Relaxed point defects in Ba2GaNbO6 (Fm-3m)

Each is one defect in a periodic cell, named by the atoms that it adds and removes. Nearby atoms may have rearranged, and its site needn't be the most stable one. Unless it was free, the lattice is the bulk crystal's, which may come from another functional.

One interstitial F atom (Ba12FGa6Nb6O36, charge -1), loosely relaxed in r2SCAN:
61
Lattice="8.0641 -4.0321 4.0321 8.0641 4.0321 -4.0321 4.0321 8.0641 4.0321" pbc="T T T"
O 8.068 3.999 -2.009
Ba 10.094 6.081 -1.984
Ba 10.019 1.939 -1.784
Ga 0.06 0.02 0.01
O 6.023 0.071 0.007
O 1.958 0.551 0.007
O 4.101 1.993 -0.001
O 8.055 2.008 0.044
O 12.087 1.994 0.037
Ga 4.008 3.96 -0.02
O 6.049 4.008 -0.038
Nb 8.052 4.021 0.001
O 10.069 4.018 0.028
Ga 12.086 4.035 -0.004
O 14.08 4.06 -0.003
O 8.059 6.036 -0.033
O 12.088 6.046 -0.02
Ga 8.054 8.052 0
O 10.068 8.073 0.028
Nb 12.124 8.096 0.001
O 12.047 10.078 -0.005
Ba 5.977 5.979 1.78
O 3.961 -0.082 2.012
O 8.046 -0.009 2.022
O 12.085 -0.029 2.013
Ba 5.999 1.982 1.992
Ba 10.07 1.991 2.047
Ba 14.092 2.002 2.004
O 4.01 4.035 2.008
O 8.035 4.033 2.011
O 12.089 4.034 2.004
O 16.118 4.044 2.022
Ba 14.11 6.049 2.007
Ba 10.098 6.061 1.978
O 7.989 7.994 2.024
O 12.09 8.047 2.026
O 16.113 8.058 2.028
Ba 6.06 -2.018 2.052
Ba 10.049 10.035 2.054
Nb 8.048 0.004 4.043
O 10.059 -0.024 4.026
O 8.049 2.017 4.03
O 12.089 1.976 3.991
O 10.113 3.889 4.03
O 6.038 3.983 4.034
Nb 12.06 4.021 4.015
O 14.101 4.02 3.994
Ga 8.075 4.076 4.029
O 8.626 5.978 4.027
O 12.058 6.027 4.029
O 16.123 6.026 4.046
F 6.492 6.476 4.029
Nb 7.953 7.945 4.033
Nb 16.145 8.035 4.041
O 18.135 8.044 4.036
O 7.939 -1.972 4.069
Ga 12.027 8.038 4.054
O 14.1 8.026 4.053
Ba 10.068 2.006 6.046
O 12.104 4.008 6.042
Ba 14.104 6.057 6.019

One interstitial F atom (Ba12FGa6Nb6O36, charge +1), loosely relaxed in r2SCAN:
61
Lattice="8.0641 -4.0321 4.0321 8.0641 4.0321 -4.0321 4.0321 8.0641 4.0321" pbc="T T T"
Ba 10.019 1.974 -1.971
O 8.013 3.991 -1.998
Ba 10.009 6.043 -1.957
Nb 3.866 0.114 0.015
O 6.198 0.313 0.033
O 3.941 2.024 0.017
O 8.061 1.991 0.032
O 12.063 1.975 0.011
O 5.994 3.984 0.02
Nb 8.005 3.982 0.012
O 10.036 3.973 -0.016
Ga 12.064 3.985 0.001
O 14.08 3.986 0.016
O 8.007 6.012 0.017
O 12.056 5.999 -0.007
Ga 8.012 8.031 0.024
O 10.043 8.034 0.023
Nb 12.073 8.031 0.025
O 12.071 10.042 0.016
Ga 12.04 12.048 0.026
Ba 10.06 5.944 1.869
O 8.057 -0.052 2.043
O 3.993 -0.038 1.996
O 12.056 -0.035 2.032
Ba 10.061 1.988 2.039
O 3.993 4.007 2.032
O 8.02 3.997 2.046
O 12.05 4.002 2.03
O 16.086 3.991 2.04
Ba 5.976 6.013 1.99
Ba 14.08 5.989 2.025
O 12.077 8.019 2.032
O 16.091 8.031 2.022
Ba 10.049 10.074 1.983
Ba 6.007 2.008 2.091
Ba 14.058 1.994 2.056
O 8.007 8.042 2.063
Ba 6.038 -2.108 2.177
O 8.038 1.947 4.048
Nb 12.028 4.035 4.046
O 10.003 4.05 4.048
F 7.687 5.884 4.042
O 12.078 6.035 4.045
O 9.582 7.086 4.031
O 14.101 8.033 4.048
O 8.043 -2.071 4.073
Nb 8.037 -0.059 4.055
O 10.041 -0.036 4.06
Ga 12.043 0.01 4.052
O 12.032 2.004 4.051
O 6.004 3.939 4.054
Ga 8.017 3.872 4.052
O 14.052 4.001 4.056
O 16.085 6.011 4.056
O 5.989 8.017 4.055
Ga 12.181 8.033 4.051
Nb 16.103 8.021 4.052
O 18.108 8.004 4.062
Ba 14.052 6.032 6.036
Ba 10.038 1.968 6.068
O 12.051 3.999 6.07

One interstitial F atom (Ba12FGa6Nb6O36, charge +3), loosely relaxed in r2SCAN:
61
Lattice="8.0641 -4.0321 4.0321 8.0641 4.0321 -4.0321 4.0321 8.0641 4.0321" pbc="T T T"
O 8.939 4.029 -2.695
Ba 10.181 6.156 -2.004
F 6.759 4.004 -1.125
O 3.974 1.964 -0.06
Nb 4.156 0.003 0.049
O 6.071 0.01 0.006
Ga 8.121 -0.024 0.043
O 12.089 1.984 -0.013
O 8.079 2.061 -0.019
O 10.127 4.033 -0.006
Ga 12.149 4.018 -0.007
O 14.113 4.015 -0.006
O 8.062 5.978 -0.016
O 12.118 6.054 0.009
O 10.128 8.017 -0.042
O 12.044 10.034 -0.048
Nb 12.161 8.06 0.123
O 1.891 -0.018 0.204
Nb 8.271 4.023 0.186
O 5.299 4.022 0.956
O 4.164 4.032 1.945
Ba 10.018 9.933 1.931
O 4.041 -0.003 2.022
O 8.073 -0.002 1.997
O 12.118 -0.045 1.977
Ba 10.091 1.954 2.03
Ba 14.064 2.123 1.955
O 8.069 4.028 2.036
O 12.068 4.042 1.976
O 16.137 3.983 1.997
Ba 14.14 5.994 2.027
O 16.156 8.015 2.018
Ba 14.219 9.974 2.044
Ba 6.103 1.907 2.119
Ba 10.128 6.08 2.055
Ba 6.05 6.163 2.1
O 8.014 8.02 2.054
O 12.124 8.069 2.05
Ga 11.912 -0.017 3.805
O 8.001 -2.026 3.949
O 12.03 2.012 3.943
Nb 8.043 -0.047 4.021
O 10.058 -0.039 4.012
O 8.072 1.993 4.022
O 6.068 4.031 4.028
O 10.063 4.037 3.998
Nb 12.073 4.006 3.97
O 14.095 3.994 4.014
Ga 16.108 3.996 4.006
O 12.086 6.037 4.01
O 16.121 6.002 4.018
O 8.068 6.054 4.04
O 14.12 8.034 4.036
Nb 16.115 8.017 4.009
Ga 8.089 4.005 4.084
O 18.113 8.028 4.056
Ba 10.066 1.966 6.008
O 12.076 3.998 5.999
Ba 10.08 6.023 6.023
Ba 14.076 5.996 6.008
Ga 11.879 4.014 7.856

One interstitial F atom (Ba12FGa6Nb6O36, atomic moments summing to 0.9 μB), loosely relaxed in r2SCAN:
61
Lattice="8.0641 -4.0321 4.0321 8.0641 4.0321 -4.0321 4.0321 8.0641 4.0321" pbc="T T T"
O 8.051 4 -2.007
Ba 10.078 6.082 -1.961
Ba 10.017 1.94 -1.805
O 6.014 0.043 0.005
Ga 16.114 0.012 0.006
O 1.903 0.504 0.011
O 4.071 1.986 0.002
O 8.042 1.994 0.034
O 12.083 1.992 0.024
O 6.036 3.997 -0.027
Nb 8.048 4.015 0
O 10.066 4.015 0.016
Ga 12.089 4.03 -0.003
O 14.085 4.048 -0.007
O 8.051 6.034 -0.022
O 12.096 6.05 -0.018
Ga 8.054 8.055 0
O 10.075 8.074 0.025
Nb 12.125 8.093 0.003
O 12.08 10.085 -0.004
Ba 5.976 5.984 1.8
O 3.973 -0.066 2.001
O 8.041 -0.013 2.018
O 12.083 -0.037 2.019
Ba 6.025 1.997 2.024
Ba 10.077 1.991 2.037
Ba 14.086 2.01 2.006
O 4.015 4.026 2.008
O 8.036 4.016 2.01
O 12.085 4.033 2.005
O 16.118 4.034 2.02
Ba 10.102 6.047 1.957
Ba 14.106 6.035 2.008
O 8.003 8.009 2.036
O 12.085 8.047 2.028
O 16.114 8.044 2.03
Ba 10.068 10.056 2.02
Ba 6.062 -2.027 2.067
Nb 8.049 -0.01 4.042
O 10.061 -0.035 4.027
Ga 12.068 -0.038 4.015
O 8.049 2.004 4.031
O 12.082 1.982 3.997
O 10.103 3.908 4.029
O 6.049 4.02 4.036
Ga 8.078 4.006 4.031
Nb 12.066 4.023 4.016
O 14.099 4.022 4.006
O 8.569 5.928 4.028
O 12.049 6.031 4.027
O 16.119 6.025 4.047
F 6.603 6.599 4.03
O 14.095 8.027 4.049
Nb 16.13 8.034 4.04
O 18.128 8.039 4.038
Nb 8.05 8.052 4.033
O 7.953 -1.989 4.061
Ga 12.055 8.035 4.051
Ba 10.071 1.998 6.05
O 12.09 4.01 6.041
Ba 14.09 6.06 6.002

One interstitial F atom (Ba12FGa6Nb6O36, charge +2, atomic moments summing to 0.9 μB), loosely relaxed in r2SCAN:
61
Lattice="8.0641 -4.0321 4.0321 8.0641 4.0321 -4.0321 4.0321 8.0641 4.0321" pbc="T T T"
O 8.139 4.003 -2.056
Ba 10.086 5.98 -2.082
F 6.138 4.023 -0.271
O 4.072 2.035 -0.093
O 12.142 2.012 -0.079
Nb 8.275 4.012 -0.057
Ga 8.12 -0.024 0.033
O 8.101 2.03 -0.024
O 10.172 4.027 -0.035
Ga 12.198 4.02 -0.042
O 14.175 4.009 -0.042
O 8.1 5.999 -0.049
O 12.157 6.055 -0.017
Ga 8.127 8.042 -0.035
O 12.144 10.032 -0.01
O 10.131 8.024 0.075
Nb 12.146 8.033 0.238
O 4.659 3.989 1.432
O 12.16 -0.019 1.887
Ba 14.164 2.007 1.934
O 8.05 4.015 1.935
O 16.14 8.059 1.93
O 4.08 0.018 1.978
O 8.116 -0.028 1.98
Ba 6.171 1.914 2.012
Ba 10.125 2.006 1.96
O 12.146 4.018 1.956
O 16.207 3.994 1.976
Ba 10.106 6.016 2.037
Ba 14.185 5.987 2.004
Ba 6.161 6.117 1.997
O 8.101 8.059 1.98
Ba 10.106 10.074 1.953
Ba 14.201 10.081 1.961
O 12.149 8.044 2.118
O 3.576 4.062 2.217
Ga 11.971 -0.011 3.7
O 12.139 1.958 3.926
Nb 16.16 8.059 3.922
O 8.111 -2.044 3.983
Nb 8.113 -0.038 4.003
O 10.11 -0.023 3.959
O 8.096 1.99 3.979
O 6.041 4.018 3.973
Ga 8.089 4.008 3.965
O 10.114 3.999 3.96
Nb 12.14 3.993 3.973
O 14.159 3.993 3.975
O 8.104 6.041 3.986
O 12.14 6.003 4
O 16.171 6.033 3.96
Ga 4.069 8.031 3.976
O 6.094 8.047 3.989
O 18.183 8.047 3.959
Nb 8.122 8.065 3.997
O 10.122 8.057 4.007
O 14.158 8.055 3.989
Ba 10.045 2.087 5.992
O 12.142 3.964 5.986
Ba 10.137 6.015 5.99
Ba 14.133 5.991 5.967
